Relaxed structures from a DFT study of C on As's site next to a vacancy of As in GaAs (F-43m)

They can include metastable forms and reference structures, such as a clean host or a free molecule. Learned potentials proposed many of the starting structures, and made any amorphous part.

A periodic cell (As126CGa128, charge -2), relaxed in DD-r2SCAN (8.6% exact exchange):
255
Lattice="-11.3151 11.3151 11.3151 11.3151 -11.3151 11.3151 11.3151 11.3151 -11.3151" pbc="T T T"
Ga 8.501 11.309 -8.496
As 12.738 7.079 -7.072
As 9.916 9.901 -7.071
As 7.092 12.714 -7.063
Ga 11.312 5.665 -5.663
Ga 8.494 8.488 -5.656
Ga 5.67 11.305 -5.647
Ga 5.7 16.902 -5.615
As 7.062 4.265 -4.26
As 4.272 18.346 -4.272
As 12.722 4.251 -4.238
As 9.911 7.083 -4.234
As 7.099 9.904 -4.22
As 4.242 12.711 -4.234
As 7.106 15.496 -4.211
Ga 16.975 2.83 -2.827
Ga 2.816 5.692 -2.817
Ga 8.48 5.665 -2.839
Ga 14.139 5.668 -2.808
Ga 5.664 8.482 -2.83
Ga 11.33 8.489 -2.803
Ga 2.817 11.309 -2.814
Ga 8.537 11.303 -2.783
Ga 5.668 14.11 -2.808
As 9.892 4.246 -1.425
As 15.555 4.238 -1.403
As 4.241 4.251 -1.435
As 1.392 7.095 -1.391
As 7.086 7.083 -1.405
As 12.746 7.09 -1.379
As 4.243 9.895 -1.405
As 1.398 12.719 -1.4
As 7.09 12.711 -1.389
As 4.246 15.546 -1.42
As 9.974 9.916 -1.343
Ga 2.824 2.83 -0.028
Ga 8.469 2.819 -0.03
Ga 14.132 2.797 -0.022
Ga 19.8 2.824 -0.001
Ga 5.658 5.659 -0.007
Ga 11.316 5.655 -0.003
Ga 16.953 5.662 0.04
Ga 2.816 8.498 0.021
Ga 8.52 8.49 0.016
Ga 5.667 11.302 0.018
Ga 2.826 14.139 0.003
As -1.399 1.406 1.398
As 4.245 1.421 1.399
As 9.873 1.397 1.394
As 15.56 1.397 1.406
As 1.402 4.249 1.402
As 12.703 4.185 1.388
As 18.381 4.224 1.421
As 7.085 4.253 1.407
As 4.242 7.072 1.418
As 9.959 7.105 1.434
As 1.393 9.906 1.433
As 7.091 9.898 1.432
As 4.244 12.727 1.425
As 1.404 15.556 1.41
As 15.528 7.057 1.457
Ga 11.302 -2.822 2.823
Ga 2.831 0.005 2.821
Ga 8.463 -0.008 2.82
Ga 14.126 -0.009 2.818
Ga 0.002 2.828 2.828
Ga 5.66 2.837 2.822
Ga 11.293 2.797 2.82
Ga 16.97 2.809 2.84
Ga 14.109 5.596 2.788
Ga 2.821 5.655 2.829
Ga 8.519 5.672 2.824
Ga 5.666 8.483 2.835
Ga 11.435 8.539 2.827
Ga 2.82 11.315 2.841
Ga 8.521 11.322 2.836
Ga -0.031 14.136 2.82
Ga 5.665 14.155 2.831
Ga 2.827 16.973 2.822
Ga 0.008 19.802 2.816
Ga -0.036 8.494 2.851
As 7.063 -4.231 4.248
As 12.721 -4.223 4.242
As 18.388 -4.23 4.236
As 4.243 -1.407 4.246
As 9.88 -1.412 4.247
As 15.556 -1.414 4.242
As 1.422 1.416 4.247
As 7.064 1.417 4.245
As 4.243 4.245 4.245
As 9.909 4.233 4.242
As 15.559 4.223 4.244
As 12.776 7.045 4.222
As 1.4 7.066 4.245
As 7.087 7.07 4.246
As -1.464 9.902 4.247
As 9.952 9.91 4.233
As 1.4 12.736 4.244
As 7.086 12.739 4.241
As -1.424 15.575 4.233
As 12.71 1.395 4.251
As -1.419 4.234 4.251
As 4.242 9.893 4.252
As 4.245 15.571 4.252
Ga 11.347 5.656 5.641
Ga 8.524 8.497 5.634
Ga -0.035 11.312 5.641
Ga 5.667 11.321 5.649
Ga -2.886 14.158 5.605
Ga 5.657 -5.64 5.681
Ga 11.291 -5.614 5.668
Ga 2.837 -2.825 5.671
Ga 8.456 -2.806 5.678
Ga 14.126 -2.819 5.672
Ga 0.024 -0.01 5.673
Ga 5.643 0.017 5.676
Ga 11.284 -0.003 5.683
Ga -2.789 2.792 5.685
Ga 2.835 2.829 5.675
Ga 8.483 2.828 5.667
Ga 14.148 2.81 5.65
Ga -0.015 5.657 5.672
Ga 5.666 5.655 5.665
Ga -2.918 8.512 5.674
Ga 2.822 8.469 5.667
Ga 2.82 14.151 5.657
As -4.479 10.006 6.824
As 9.936 7.078 7.046
As -1.469 12.734 7.029
As 7.081 -7.069 7.081
As 12.702 -7.009 7.088
As 4.249 -4.217 7.112
As 9.869 -4.215 7.095
As 15.561 -4.245 7.058
As 1.435 -1.412 7.096
As 7.045 -1.397 7.104
As 12.693 -1.418 7.107
As -1.359 1.401 7.118
As 4.242 1.424 7.105
As 9.861 1.401 7.113
As 1.415 4.243 7.09
As 7.075 4.24 7.087
As 12.732 4.221 7.066
As -1.449 7.085 7.06
As 4.241 7.052 7.091
As 1.395 9.896 7.058
As 7.094 9.908 7.05
As 4.243 12.732 7.066
Ga 11.457 8.508 8.343
Ga -2.971 11.287 8.337
Ga -5.637 8.516 8.388
Ga -5.676 14.139 8.431
Ga 11.318 -8.475 8.478
Ga 8.465 -5.634 8.517
Ga 11.249 -2.806 8.549
Ga 2.84 -0.004 8.544
Ga 5.663 2.836 8.54
Ga 11.309 2.822 8.488
Ga -2.816 5.647 8.495
Ga 2.84 5.619 8.535
Ga 14.155 5.648 8.459
Ga 8.51 5.672 8.471
Ga -0.024 8.48 8.477
Ga 5.67 8.497 8.464
Ga 2.819 11.305 8.465
Ga 8.534 11.319 8.452
Ga -0.036 14.134 8.457
Ga 5.628 -2.769 8.567
Ga 8.419 0.015 8.568
Ga 0.068 2.811 8.561
As -7.067 9.903 9.847
As -1.491 9.914 9.819
As 9.985 9.889 9.817
As 9.892 -7.066 9.904
As 7.039 -4.226 9.945
As -1.394 4.237 9.916
As 9.904 4.246 9.896
As -4.252 7.087 9.862
As 1.41 7.075 9.896
As 7.09 7.094 9.874
As 12.751 7.076 9.867
As 4.244 9.902 9.884
As -4.266 12.727 9.857
As 1.39 12.715 9.868
As 7.094 12.719 9.879
As 9.803 -1.418 9.996
As 4.259 -1.332 10.019
As 1.517 1.435 10.009
As 6.989 1.396 10.011
As 4.233 4.195 9.98
Ga 11.276 -5.63 11.331
Ga 11.276 0.007 11.341
Ga -2.802 2.818 11.333
Ga 8.465 2.845 11.31
Ga 0.052 5.621 11.328
Ga -5.652 5.666 11.291
Ga 5.67 5.677 11.284
Ga 11.324 5.67 11.293
Ga -8.467 8.497 11.28
Ga -2.827 8.474 11.287
Ga 2.827 8.489 11.308
Ga 8.538 8.498 11.261
Ga -5.671 11.31 11.28
Ga -0.051 11.303 11.262
Ga 5.67 11.309 11.297
Ga 2.83 -2.786 11.379
Ga 0.138 -0.008 11.421
Ga 8.296 -2.766 11.471
Ga 5.428 0.235 11.636
Ga 3.085 2.616 11.588
As -1.373 1.42 12.748
As 9.847 1.402 12.745
As 1.492 4.2 12.722
As -4.237 4.251 12.721
As 7.037 4.253 12.707
As -7.073 7.072 12.715
As -1.4 7.061 12.714
As 4.243 7.08 12.72
As 9.902 7.072 12.715
As -9.89 9.901 12.71
As -4.252 9.892 12.707
As 1.385 9.906 12.7
As 7.102 9.897 12.7
As 9.841 -4.216 12.753
C 4.303 1.5 12.76
As 1.657 -1.287 12.916
As 6.773 -1.418 12.964
Ga 5.507 2.698 13.883
Ga -2.83 5.672 14.143
Ga 8.461 5.652 14.125
Ga -5.666 8.491 14.137
Ga 5.663 8.492 14.123
Ga 8.456 -5.661 14.162
Ga 8.383 -0.011 14.164
Ga 3.347 0.4 14.192
Ga 0.033 2.866 14.153
Ga 2.829 5.658 14.155
Ga 5.246 -2.877 14.575
As 1.49 1.468 15.511
As 6.999 1.495 15.468
As 4.256 4.207 15.49
As 7.035 -4.277 15.588
As -1.413 4.268 15.561
Ga 5.145 0.124 16.369
Ga 3.284 -2.904 16.542
Ga 0.133 -0.014 16.92
Ga 5.64 5.637 16.92
Ga -2.801 2.83 16.975
Ga 2.791 2.911 16.982
As 1.653 -1.495 18.152
As -1.347 1.398 18.343
As 4.225 1.443 18.303
Ga 2.846 -0.008 19.697
As 1.436 1.401 21.167
Ga 0.022 0.003 22.594

A periodic cell (As126CGa128, charge +2), relaxed in r2SCAN:
255
Lattice="-11.3357 11.3357 11.3357 11.3357 -11.3357 11.3357 11.3357 11.3357 -11.3357" pbc="T T T"
Ga 11.334 11.335 -11.325
Ga 11.334 8.504 -8.499
Ga 8.503 11.334 -8.499
As 12.753 7.09 -7.084
As 9.904 9.904 -7.082
As 7.089 12.754 -7.084
Ga 8.477 8.478 -5.667
Ga 11.327 11.327 -5.671
As 12.752 4.252 -4.252
As 9.917 7.084 -4.256
As 7.083 9.917 -4.256
As 4.251 12.753 -4.252
Ga 8.474 5.671 -2.868
Ga 5.67 8.475 -2.868
Ga 11.339 2.834 -2.832
Ga 5.7 2.858 -2.846
Ga 2.858 5.701 -2.846
Ga 14.176 5.663 -2.841
Ga 11.335 8.501 -2.845
Ga 2.834 11.34 -2.832
Ga 8.5 11.335 -2.845
Ga 5.662 14.176 -2.841
As 1.428 1.428 -1.398
As 12.753 1.415 -1.413
As 18.411 1.425 -1.408
As 4.257 4.258 -1.431
As 9.9 4.254 -1.44
As 15.588 4.25 -1.417
As 7.084 7.085 -1.424
As 12.745 7.076 -1.428
As 4.253 9.9 -1.44
As 9.916 9.916 -1.422
As 7.075 12.745 -1.428
As 1.414 12.753 -1.413
As 4.249 15.588 -1.417
As 1.424 18.412 -1.408
Ga 5.67 0.011 -0.006
Ga 11.341 -0.002 0.005
Ga 16.998 -0.009 0.01
Ga 8.504 2.837 -0.005
Ga 14.173 2.827 -0.002
Ga 2.856 2.856 0.01
Ga 0.01 5.67 -0.006
Ga 5.671 5.671 -0.002
Ga 11.327 5.655 -0.014
Ga 2.837 8.505 -0.005
Ga 8.499 8.5 -0.006
Ga 14.191 8.469 -0.033
Ga -0.003 11.342 0.005
Ga 5.655 11.327 -0.014
Ga 2.826 14.173 -0.002
Ga 8.469 14.192 -0.033
Ga -0.01 16.999 0.01
As 1.419 -1.413 1.418
As 7.086 -1.412 1.412
As 12.762 -1.417 1.425
As 18.422 -1.414 1.42
As -1.413 1.419 1.418
As 4.256 1.42 1.418
As 9.919 1.416 1.413
As 15.588 1.417 1.42
As 7.084 4.249 1.413
As 12.746 4.244 1.407
As 1.42 4.256 1.418
As -1.412 7.087 1.412
As 4.249 7.084 1.413
As 9.912 7.076 1.409
As 1.415 9.92 1.413
As 7.076 9.913 1.409
As 12.72 9.895 1.395
As 4.243 12.747 1.407
As 9.894 12.72 1.395
As -1.417 12.763 1.425
As 1.417 15.588 1.42
As -1.415 18.423 1.42
Ga 5.661 -2.82 2.825
Ga 2.835 0.006 2.834
Ga 8.516 -0.009 2.833
Ga 14.177 -0.002 2.845
Ga 0.005 2.836 2.834
Ga 5.675 2.832 2.838
Ga 11.335 2.828 2.833
Ga 17.016 2.829 2.827
Ga 14.182 5.641 2.819
Ga -2.821 5.662 2.825
Ga 2.831 5.675 2.838
Ga 8.5 5.656 2.835
Ga 11.349 8.442 2.841
Ga -0.01 8.516 2.833
Ga 5.656 8.5 2.835
Ga 2.827 11.336 2.833
Ga 8.441 11.349 2.841
Ga -0.002 14.178 2.845
Ga 5.64 14.182 2.819
Ga 2.829 17.017 2.827
As 9.944 -1.433 4.248
As 7.093 1.409 4.249
As 4.246 4.247 4.25
As 1.409 7.094 4.249
As 7.067 7.067 4.244
As -1.434 9.945 4.248
As 9.878 9.879 4.206
As 7.073 -4.233 4.259
As 4.251 -1.411 4.252
As 15.593 -1.421 4.253
As 1.412 1.412 4.252
As 12.752 1.417 4.253
As 9.913 4.241 4.252
As 15.595 4.243 4.252
As -1.412 4.251 4.252
As 12.754 7.044 4.251
As -4.233 7.074 4.259
As 4.241 9.914 4.252
As 1.416 12.752 4.253
As 7.043 12.755 4.251
As -1.421 15.594 4.253
As 4.242 15.595 4.252
Ga 14.166 8.452 5.647
Ga 8.451 14.166 5.647
Ga 5.66 -5.66 5.668
Ga 11.385 -5.606 5.664
Ga 2.836 -2.832 5.665
Ga 8.51 -2.823 5.667
Ga 14.179 -2.83 5.685
Ga 5.672 0.002 5.666
Ga 11.336 0.001 5.673
Ga 17.003 0.001 5.663
Ga -2.833 2.837 5.665
Ga 2.829 2.83 5.668
Ga 8.495 2.827 5.675
Ga 14.166 2.831 5.671
Ga 11.323 5.641 5.681
Ga -5.661 5.66 5.668
Ga 0.001 5.672 5.666
Ga 5.654 5.655 5.679
Ga -2.824 8.511 5.667
Ga 2.827 8.496 5.675
Ga 8.457 8.458 5.692
Ga 0.001 11.336 5.673
Ga 5.641 11.324 5.681
Ga -5.606 11.386 5.664
Ga -2.831 14.179 5.685
Ga 2.83 14.167 5.671
Ga 0.001 17.004 5.663
Ga 11.027 11.027 5.959
As 15.616 -4.294 7.021
As -4.295 15.616 7.021
As 7.081 -7.078 7.087
As 4.253 -4.239 7.094
As 9.926 -4.245 7.083
As 1.417 -1.417 7.082
As 7.088 -1.411 7.088
As 12.756 -1.41 7.086
As -1.418 1.418 7.082
As 4.255 1.42 7.084
As 9.914 1.417 7.092
As 7.08 4.247 7.092
As 12.744 4.241 7.098
As -4.239 4.253 7.094
As 1.419 4.255 7.084
As -7.079 7.082 7.087
As -1.412 7.089 7.088
As 4.246 7.081 7.092
As 9.913 7.072 7.093
As -4.245 9.926 7.083
As 1.417 9.914 7.092
As 7.071 9.914 7.093
As 4.24 12.745 7.098
As -1.411 12.756 7.086
Ga 8.514 -5.664 8.495
Ga 5.678 -2.823 8.51
Ga 11.34 -2.822 8.501
Ga 2.845 -0.006 8.488
Ga 8.499 0.003 8.512
Ga -0.007 2.845 8.488
Ga 5.656 2.838 8.512
Ga 11.316 2.831 8.524
Ga -2.824 5.678 8.51
Ga 2.838 5.657 8.512
Ga 8.489 5.656 8.521
Ga 14.166 5.662 8.499
Ga -5.665 8.514 8.495
Ga 0.002 8.5 8.512
Ga 5.655 8.49 8.521
Ga 11.319 8.471 8.534
Ga -2.823 11.341 8.501
Ga 2.831 11.317 8.524
Ga 8.47 11.319 8.534
Ga 5.662 14.167 8.499
As 9.951 -7.086 9.885
As 7.094 -4.25 9.917
As 12.755 -4.248 9.91
As 4.26 -1.391 9.941
As 9.92 -1.412 9.922
As 1.424 1.424 9.895
As 7.082 1.433 9.932
As -1.392 4.26 9.941
As 4.253 4.253 9.943
As -4.25 7.095 9.917
As 1.433 7.083 9.932
As 7.08 7.08 9.93
As -1.412 9.92 9.922
As 9.918 9.919 9.926
As -7.087 9.952 9.885
As -4.248 12.755 9.91
As 9.892 4.245 9.951
As 4.244 9.893 9.951
Ga 8.526 -8.502 11.32
Ga 5.682 -5.677 11.326
Ga 8.509 -2.831 11.334
Ga 0.012 0.013 11.284
Ga 2.818 2.818 11.328
Ga -5.678 5.683 11.326
Ga -8.503 8.527 11.32
Ga -2.831 8.509 11.334
Ga 8.495 8.495 11.346
Ga 5.683 0.033 11.368
Ga 8.46 2.843 11.394
Ga 0.032 5.684 11.368
Ga 5.674 5.674 11.37
Ga 2.843 8.46 11.394
As 7.101 -7.088 12.741
As -7.089 7.102 12.741
As 4.259 -4.261 12.75
As 7.091 -1.407 12.762
As 4.287 1.544 12.834
As 7.022 4.248 12.827
As -4.261 4.26 12.75
As 1.544 4.288 12.834
As 4.248 7.023 12.827
As -1.408 7.092 12.762
Ga 3.139 -0.273 13.875
Ga -0.274 3.139 13.875
Ga 5.704 -2.865 14.157
Ga 8.477 0.047 14.175
Ga -2.865 5.704 14.157
Ga 8.495 5.675 14.166
Ga 0.046 8.478 14.175
Ga 5.675 8.496 14.166
Ga 5.501 3.107 14.451
Ga 3.106 5.502 14.451
As 4.289 -1.434 15.629
As 7.049 1.503 15.573
As -1.434 4.289 15.629
C 4.322 4.323 15.6
As 1.503 7.05 15.573
As 7.056 7.056 15.582
Ga 5.53 5.531 16.794
Ga 3.357 3.357 17.022
As 4.251 1.48 18.34
As 1.479 4.252 18.34
As 1.459 -1.438 18.439
As -1.439 1.46 18.439
Ga 2.838 0.078 19.824
Ga 0.077 2.839 19.824

A periodic cell (As126CGa128, charge -2), relaxed in r2SCAN:
255
Lattice="-11.3357 11.3357 11.3357 11.3357 -11.3357 11.3357 11.3357 11.3357 -11.3357" pbc="T T T"
Ga 8.516 11.33 -8.511
As 12.76 7.092 -7.085
As 9.934 9.92 -7.083
As 7.104 12.738 -7.076
Ga 11.332 5.674 -5.673
Ga 8.509 8.503 -5.667
Ga 5.68 11.326 -5.658
Ga 5.711 16.935 -5.625
As 7.075 4.272 -4.268
As 4.279 18.382 -4.28
As 12.745 4.258 -4.246
As 9.929 7.096 -4.242
As 7.112 9.922 -4.228
As 4.25 12.735 -4.243
As 7.119 15.526 -4.219
Ga 17.006 2.836 -2.831
Ga 2.821 5.701 -2.822
Ga 8.495 5.674 -2.844
Ga 14.165 5.678 -2.813
Ga 5.674 8.497 -2.835
Ga 11.35 8.505 -2.809
Ga 2.823 11.33 -2.819
Ga 8.552 11.324 -2.788
Ga 5.678 14.136 -2.814
As 15.583 4.246 -1.405
As 4.249 4.258 -1.439
As 9.91 4.254 -1.428
As 1.395 7.107 -1.393
As 7.099 7.096 -1.407
As 12.769 7.103 -1.382
As 4.251 9.913 -1.408
As 1.401 12.743 -1.403
As 7.103 12.734 -1.392
As 4.254 15.575 -1.423
As 9.992 9.934 -1.347
Ga 2.829 2.836 -0.028
Ga 8.484 2.824 -0.03
Ga 14.158 2.803 -0.022
Ga 19.836 2.83 0
Ga 5.669 5.669 -0.008
Ga 11.337 5.666 -0.003
Ga 16.984 5.674 0.041
Ga 2.822 8.514 0.02
Ga 8.535 8.505 0.016
Ga 5.677 11.323 0.018
Ga 2.831 14.165 0.003
As -1.402 1.409 1.401
As 4.252 1.423 1.402
As 9.891 1.4 1.397
As 15.588 1.4 1.409
As 12.727 4.195 1.391
As 18.414 4.233 1.424
As 1.404 4.257 1.405
As 7.098 4.261 1.409
As 4.25 7.085 1.42
As 9.977 7.118 1.436
As 1.396 9.924 1.435
As 7.104 9.916 1.434
As 4.252 12.75 1.428
As 1.407 15.585 1.412
As 15.557 7.073 1.46
Ga 11.323 -2.828 2.829
Ga 2.836 0.005 2.826
Ga 8.478 -0.008 2.826
Ga 14.151 -0.009 2.824
Ga 0.001 2.833 2.833
Ga 5.671 2.842 2.827
Ga 11.314 2.803 2.825
Ga 17.001 2.815 2.845
Ga 14.135 5.609 2.794
Ga 2.826 5.665 2.834
Ga 8.534 5.683 2.829
Ga 5.676 8.499 2.84
Ga 11.456 8.555 2.832
Ga 2.825 11.335 2.846
Ga 8.537 11.343 2.842
Ga -0.031 14.162 2.825
Ga 5.675 14.181 2.836
Ga 2.832 17.004 2.827
Ga 0.008 19.838 2.822
Ga -0.036 8.51 2.856
As 12.745 -4.232 4.25
As 18.421 -4.238 4.244
As 12.801 7.061 4.231
As 9.97 9.928 4.241
As 7.099 12.762 4.249
As -1.427 15.602 4.241
As 7.076 -4.239 4.256
As 4.251 -1.409 4.253
As 9.899 -1.414 4.254
As 15.584 -1.416 4.25
As 1.424 1.419 4.255
As 7.078 1.419 4.253
As 12.734 1.398 4.259
As -1.422 4.242 4.258
As 9.927 4.242 4.25
As 15.587 4.233 4.252
As 4.251 4.252 4.253
As 1.403 7.08 4.252
As 7.1 7.083 4.253
As -1.467 9.92 4.255
As 4.25 9.911 4.26
As 1.403 12.759 4.252
As 4.253 15.599 4.259
Ga 8.539 8.513 5.645
Ga -2.893 14.181 5.614
Ga 5.668 -5.651 5.691
Ga 11.312 -5.625 5.678
Ga 2.842 -2.83 5.681
Ga 8.472 -2.811 5.688
Ga 14.152 -2.825 5.683
Ga 0.023 -0.01 5.683
Ga 5.653 0.017 5.686
Ga 11.305 -0.003 5.693
Ga -2.795 2.798 5.695
Ga 2.84 2.834 5.686
Ga 8.499 2.833 5.677
Ga 14.174 2.816 5.66
Ga -0.015 5.668 5.683
Ga 5.676 5.665 5.676
Ga 11.368 5.667 5.652
Ga -2.923 8.528 5.686
Ga 2.828 8.485 5.678
Ga -0.034 11.332 5.651
Ga 5.677 11.342 5.66
Ga 2.826 14.176 5.668
As -4.486 10.024 6.838
As -1.471 12.757 7.041
As 7.094 -7.081 7.094
As 12.726 -7.024 7.1
As 15.589 -4.253 7.07
As 4.257 -4.225 7.125
As 9.887 -4.223 7.107
As 1.438 -1.415 7.109
As 7.058 -1.399 7.116
As 12.717 -1.42 7.119
As -1.361 1.404 7.131
As 4.25 1.427 7.118
As 9.879 1.404 7.125
As 7.088 4.248 7.1
As 12.755 4.23 7.079
As 1.418 4.251 7.103
As -1.451 7.098 7.073
As 4.249 7.065 7.104
As 9.954 7.091 7.06
As 1.397 9.914 7.071
As 7.107 9.926 7.064
As 4.25 12.755 7.079
Ga -5.646 8.531 8.404
Ga 11.476 8.523 8.36
Ga -2.975 11.308 8.353
Ga -5.687 14.163 8.445
Ga 11.339 -8.49 8.494
Ga 8.481 -5.644 8.533
Ga 11.33 2.828 8.503
Ga -2.821 5.657 8.511
Ga 8.525 5.682 8.487
Ga 14.181 5.66 8.475
Ga -0.024 8.495 8.493
Ga 5.68 8.512 8.48
Ga 2.824 11.326 8.481
Ga 8.549 11.339 8.467
Ga -0.036 14.159 8.473
Ga 5.638 -2.774 8.583
Ga 11.27 -2.812 8.564
Ga 2.845 -0.004 8.559
Ga 8.434 0.015 8.583
Ga 0.068 2.816 8.577
Ga 5.674 2.841 8.555
Ga 2.846 5.629 8.551
As -1.493 9.931 9.838
As 10.002 9.908 9.836
As 9.911 -7.079 9.922
As -1.397 4.245 9.934
As 9.922 4.254 9.914
As -4.259 7.1 9.88
As 1.413 7.088 9.914
As 7.102 7.107 9.892
As 12.774 7.089 9.886
As -7.08 9.921 9.865
As 4.252 9.92 9.903
As 1.393 12.738 9.887
As 7.107 12.743 9.897
As -4.274 12.75 9.876
As 7.052 -4.233 9.963
As 9.822 -1.42 10.014
As 4.266 -1.334 10.037
As 1.52 1.438 10.026
As 7.002 1.399 10.029
As 4.24 4.201 9.999
Ga 8.48 2.85 11.33
Ga 0.053 5.631 11.349
Ga -5.662 5.676 11.312
Ga 5.681 5.686 11.305
Ga 11.344 5.68 11.313
Ga -8.482 8.512 11.301
Ga -2.831 8.489 11.308
Ga 2.832 8.504 11.329
Ga 8.553 8.513 11.282
Ga -5.681 11.331 11.301
Ga -0.051 11.324 11.283
Ga 5.681 11.33 11.318
Ga 11.296 -5.64 11.352
Ga 2.835 -2.791 11.399
Ga 0.137 -0.008 11.44
Ga 11.297 0.008 11.361
Ga -2.807 2.823 11.353
Ga 8.313 -2.771 11.49
Ga 3.09 2.619 11.609
Ga 5.439 0.235 11.656
As 1.495 4.206 12.745
As -4.245 4.259 12.745
As 7.049 4.259 12.73
As -7.086 7.085 12.739
As -1.402 7.073 12.738
As 4.251 7.092 12.743
As 9.92 7.084 12.739
As -9.908 9.919 12.733
As -4.259 9.91 12.731
As 1.388 9.924 12.723
As 7.114 9.916 12.723
As 9.859 -4.223 12.776
As -1.375 1.423 12.772
As 9.865 1.405 12.767
C 4.311 1.501 12.782
As 1.659 -1.289 12.938
As 6.787 -1.419 12.985
Ga 5.517 2.701 13.909
Ga 5.673 8.507 14.149
Ga 8.471 -5.67 14.187
Ga 8.399 -0.011 14.188
Ga 3.351 0.396 14.213
Ga 0.033 2.87 14.178
Ga -2.835 5.682 14.169
Ga 2.834 5.668 14.181
Ga 8.476 5.661 14.151
Ga -5.676 8.506 14.162
Ga 5.257 -2.874 14.602
As 1.494 1.468 15.539
As 7.009 1.493 15.498
As 4.264 4.213 15.518
As 7.048 -4.282 15.615
As -1.415 4.275 15.589
Ga 5.153 0.11 16.398
Ga 3.29 -2.902 16.574
Ga 0.132 -0.014 16.952
Ga -2.806 2.835 17.006
Ga 2.798 2.914 17.013
Ga 5.65 5.646 16.951
As 1.654 -1.497 18.187
As 4.234 1.442 18.334
As -1.35 1.4 18.377
Ga 2.851 -0.007 19.734
As 1.438 1.404 21.206
Ga 0.021 0.003 22.636
